Relaxed crystal structures

Lu2O3 (Ia-3), relaxed in r2SCAN:
{"group": "Ia-3", "cell": {"a": 10.359}, "sites": [["Lu", "8a", 0, 0, 0], ["Lu", "24d", 0.2831, 0, 0.25], ["O", "48e", 0.0975, 0.1417, 0.6299]]}

Lu16MgO24 (R3), no spin, relaxed in r2SCAN:
{"group": "R3", "cell": {"a": 14.686, "c": 9.024}, "sites": [["Mg", "3a", 0, 0, 0.2289], ["Lu", "3a", 0, 0, 0.9283], ["Lu", "9b", 0.1629, 0.3254, 0.3368], ["Lu", "9b", 0.8872, 0.0836, 0.3607], ["Lu", "9b", 0.0983, 0.9377, 0.6416], ["Lu", "9b", 0.7732, 0.7582, 0.9747], ["Lu", "9b", 0.2271, 0.2349, 0.0222], ["O", "9b", 0.8571, 0.6704, 0.9125], ["O", "9b", 0.1335, 0.3149, 0.0931], ["O", "9b", 0.7304, 1.0038, 0.262], ["O", "9b", 0.2751, 0.0039, 0.7372], ["O", "9b", 0.8876, 0.0685, 0.5999], ["O", "9b", 0.0847, 0.941, 0.3781], ["O", "9b", 0.8341, 0.9229, 0.8782], ["O", "9b", 0.1443, 0.0683, 0.1145]]}

CaLu16O24 (R3), no spin, relaxed in r2SCAN:
{"group": "R3", "cell": {"a": 14.762, "c": 9.071}, "sites": [["Ca", "3a", 0, 0, 0.2235], ["Lu", "3a", 0, 0, 0.9141], ["Lu", "9b", 0.163, 0.3258, 0.337], ["Lu", "9b", 0.8851, 0.0843, 0.3631], ["Lu", "9b", 0.0999, 0.9364, 0.6398], ["Lu", "9b", 0.7717, 0.757, 0.9742], ["Lu", "9b", 0.229, 0.2347, 0.0222], ["O", "9b", 0.8563, 0.6691, 0.9105], ["O", "9b", 0.1343, 0.3144, 0.0925], ["O", "9b", 0.7291, 0.0025, 0.2635], ["O", "9b", 0.2739, 0.0036, 0.7352], ["O", "9b", 0.8885, 0.0683, 0.6002], ["O", "9b", 0.0903, 0.9405, 0.3834], ["O", "9b", 0.8352, 0.9243, 0.8791], ["O", "9b", 0.1599, 0.0738, 0.1146]]}

Ca8O7(O2) (Immm), no spin, relaxed in r2SCAN:
{"group": "Immm", "cell": {"a": 7.007, "b": 7.027, "c": 9.488}, "sites": [["Ca", "4i", 0, 0, 0.2538], ["Ca", "4j", 0.5, 0, 0.2622], ["Ca", "8n", 0.2655, 0.2313, 0], ["O", "2a", 0, 0, 0], ["O", "2b", 0, 0.5, 0.5], ["O", "2c", 0.5, 0.5, 0], ["O", "4f", 0.1035, 0.5, 0], ["O", "8k", 0.25, 0.25, 0.25]]}

Lu2O3 (Ia-3), relaxed in SCAN:
{"group": "Ia-3", "cell": {"a": 10.357}, "sites": [["Lu", "8a", 0, 0, 0], ["Lu", "24d", 0.2831, 0, 0.25], ["O", "48e", 0.0975, 0.1419, 0.6298]]}
